Relaxed point defects in Cd2SiO4 (Fddd)

Each is one defect in a periodic cell, named by the atoms that it adds and removes. Nearby atoms may have rearranged, and its site needn't be the most stable one. Unless it was free, the lattice is the bulk crystal's, which may come from another functional.

Si in place of one O atom (Cd16O31Si9, charge -1, atomic moments summing to 0.6 μB), relaxed in r2SCAN:
56
Lattice="6.013 -5.9348 4.9074 -6.013 -5.9348 4.9074 6.013 -5.9348 -4.9074" pbc="T T T"
Cd 5.294 -7.392 -3.015
O 7.289 -8.323 -2.251
O 3.2 -6.592 -2.3
Cd 3.762 -4.48 -1.94
Si 2.34 -7.491 -1.234
Cd 9.801 -10.304 -0.655
Cd 0.782 -4.397 -0.551
Cd 3.834 -10.392 -0.439
O 1.368 -6.585 -0.271
O 3.255 -8.289 -0.134
O 7.869 -11.225 0
O 5.988 -9.447 0.08
O 4.58 -5.413 0.088
O 1.683 -11.195 0.23
O -0.207 -9.492 0.196
O 2.863 -3.512 0.179
Cd 5.242 -7.456 0.684
Si 6.952 -10.36 1.041
Si 3.715 -4.523 1.141
Si 0.725 -10.341 1.247
Cd 2.195 -7.375 1.839
Cd 5.42 -13.769 1.935
O 7.879 -9.505 2.083
O 2.696 -5.286 2.139
Si 5.536 -11.472 2.345
O -0.202 -11.225 2.266
O 1.588 -9.416 2.275
O -1.42 -3.474 2.384
O -1.63 -8.338 2.587
O 7.55 -14.433 2.677
O 2.659 -12.179 2.663
O 4.211 -8.068 2.724
O 0.216 -6.576 2.697
O 6.284 -6.615 2.682
Cd 0.671 -4.462 2.912
Cd 3.608 -10.191 3.112
Si 2.112 -13.289 3.68
Si -0.755 -7.465 3.653
Si 5.278 -7.354 3.733
Cd 0.718 -10.464 4.332
O 3.248 -14.096 4.539
O -1.754 -6.587 4.59
O 0.163 -8.365 4.688
O 6.187 -8.263 4.749
O 1.202 -12.554 4.836
O 4.425 -6.43 4.769
O 2.827 -9.528 5.16
Cd 5.279 -13.312 5.39
O 4.828 -11.208 5.398
Cd 2.28 -7.392 5.463
Cd -3.698 -7.346 5.57
Si 3.759 -10.349 6.25
Cd 2.351 -13.341 6.772
O -1.234 -9.801 7.111
O 2.83 -11.273 7.212
Cd 0.842 -10.504 8.021

Si in place of one Cd atom (Cd15O32Si9, charge +2), loosely relaxed in r2SCAN:
56
Lattice="6.013 -5.9348 4.9074 -6.013 -5.9348 4.9074 6.013 -5.9348 -4.9074" pbc="T T T"
Cd 5.209 -7.503 -3.055
O 3.26 -6.566 -2.184
O 7.188 -8.119 -2.142
Cd 3.436 -4.407 -2.107
Si 2.243 -7.452 -1.223
Cd 9.743 -10.249 -0.634
Cd 3.763 -10.607 -0.528
O 3.139 -8.416 -0.249
O 1.326 -6.565 -0.191
O 4.9 -5.37 0.132
O 2.897 -3.688 0.074
O 1.596 -11.376 0.215
O 5.733 -9.622 0.162
O -0.222 -9.543 0.223
O 7.764 -11.202 0.274
Cd 5.087 -7.614 0.684
Si 0.773 -10.384 1.214
Si 6.701 -10.377 1.239
Si 3.819 -4.479 1.155
Cd 2.25 -7.472 1.878
Cd 5.255 -13.325 2.017
O 1.765 -9.578 2.185
O 7.538 -9.379 2.222
O 2.882 -5.359 2.158
O 5.823 -11.242 2.302
O -1.161 -3.714 2.335
O -0.227 -11.111 2.443
O -1.747 -8.317 2.512
O 7.303 -14.173 2.602
O 3.212 -12.444 2.558
O 6.176 -6.536 2.576
O 4.293 -8.24 2.744
O 0.367 -6.808 2.911
Cd 0.799 -4.522 3.051
Cd 3.678 -10.333 3.158
Si 2.19 -13.112 3.623
Si -0.711 -7.775 3.651
Si 5.293 -7.355 3.706
Si 0.153 -10.759 4.046
O 0.049 -9.142 4.319
O 1.341 -11.839 4.397
Cd 6.672 -10.407 4.358
O 6.228 -8.269 4.707
O 2.976 -13.974 4.761
O -1.511 -6.94 4.807
O 4.449 -6.405 4.752
O 4.652 -11.31 5.151
O 3.043 -9.325 5.217
Cd 5.263 -13.357 5.494
Cd -3.736 -7.529 5.497
Cd 2.352 -7.338 5.481
Si 3.813 -10.358 6.197
Cd 2.234 -13.262 6.834
O -1.302 -9.526 7.098
O 2.815 -11.197 7.211
Cd 0.764 -10.364 7.905

One Cd vacancy (Cd31O64Si16, charge -2), loosely relaxed in r2SCAN:
111
Lattice="3.0065 -5.9348 -9.8148 -3.0065 -5.9348 9.8148 -12.026 0 0" pbc="T T T"
O -9.213 -5.379 -7.693
O -3.217 -5.298 -7.572
O -5.841 -6.541 -7.164
O 0.17 -6.538 -7.193
Cd 0.989 -4.486 -6.68
Cd -5.5 -4.414 -6.678
Si -0.745 -7.408 -6.154
Si -6.77 -7.42 -6.127
Cd -2.256 -4.451 -5.539
O -5.766 -8.315 -5.172
O 0.18 -8.304 -5.145
O -7.685 -6.618 -5.072
O -1.681 -6.549 -5.119
O 1.416 -5.486 -4.681
O -4.279 -5.342 -4.669
O -0.232 -3.562 -4.677
O -5.931 -3.416 -4.676
Cd -9.685 -7.387 -4.4
Cd -3.742 -7.426 -4.333
Si 0.672 -4.481 -3.67
Si -5.185 -4.42 -3.665
Cd -6.755 -7.389 -3.091
Cd -0.711 -7.405 -3.069
O -7.335 -9.5 -2.672
O -1.323 -9.505 -2.672
O -6.176 -5.281 -2.68
O -10.361 -3.621 -2.684
O -0.264 -5.291 -2.585
O -4.25 -3.608 -2.582
O -10.697 -8.294 -2.283
O -4.706 -8.291 -2.257
O -8.828 -6.54 -2.269
O -1.698 -2.346 -2.275
O -2.808 -6.575 -2.247
O -7.713 -2.34 -2.242
Cd -8.267 -4.443 -2.05
Cd -11.264 -10.387 -1.896
Cd -5.272 -10.384 -1.881
Cd -2.259 -4.457 -1.853
Si -9.765 -7.417 -1.261
Si -0.762 -1.483 -1.255
Si -3.759 -7.428 -1.232
Si -6.76 -1.473 -1.238
Cd -8.268 -10.378 -0.566
Cd -2.255 -10.392 -0.565
Cd -11.259 -4.45 -0.584
Cd -5.277 -4.451 -0.579
O -8.812 -8.278 -0.248
O -2.837 -8.306 -0.201
O -10.705 -6.55 -0.234
O -4.686 -6.543 -0.211
O -11.857 -2.361 -0.229
O -5.824 -2.348 -0.216
O -7.683 -0.595 -0.208
O -1.711 -0.622 -0.241
O -0.186 -9.518 0.15
O -10.333 -11.259 0.153
O -4.346 -11.263 0.186
O -6.176 -9.501 0.19
O -7.336 -5.324 0.152
O -1.322 -5.34 0.221
O -9.198 -3.559 0.156
O -3.189 -3.58 0.219
Cd -6.761 -7.416 0.562
Cd -0.742 -7.437 0.581
Cd -9.775 -1.471 0.571
Cd -3.764 -1.479 0.572
Si -11.272 -10.387 1.198
Si -5.26 -10.383 1.23
Si -2.258 -4.461 1.234
Si -8.263 -4.44 1.168
Cd -9.768 -7.402 1.848
Cd -3.739 -7.448 1.891
Cd -6.783 -1.452 1.886
Cd -0.751 -1.498 1.855
O -10.325 -9.457 2.117
O -4.295 -9.536 2.243
O -9.199 -5.313 2.196
O -3.204 -5.333 2.244
O -7.319 -3.576 2.191
O -1.319 -3.58 2.247
O -7.692 -8.299 2.616
O -11.854 -6.53 2.647
O -5.822 -6.549 2.642
O -10.682 -2.375 2.633
O -1.67 -8.292 2.656
O -4.711 -2.349 2.653
Cd -11.27 -4.452 3.034
Cd -5.264 -4.45 3.021
Si -12.765 -7.417 3.697
Si -6.777 -7.427 3.653
Cd -8.26 -4.459 4.286
Cd -2.26 -4.442 4.329
O -5.84 -8.287 4.687
O -7.701 -6.53 4.662
O -1.744 -6.524 4.653
O -11.853 -8.22 4.754
O -10.317 -5.309 5.101
O -4.336 -5.325 5.105
O -12.219 -3.589 5.103
O -6.193 -3.58 5.1
Cd -9.856 -7.446 5.428
Cd -3.774 -7.414 5.468
Si -11.268 -4.451 6.122
Si -5.265 -4.451 6.129
Cd -12.792 -7.445 6.732
Cd -6.8 -7.431 6.739
O -12.196 -5.338 7.14
O -6.202 -5.328 7.144
O -8.835 -6.542 7.546
O -2.82 -6.544 7.547
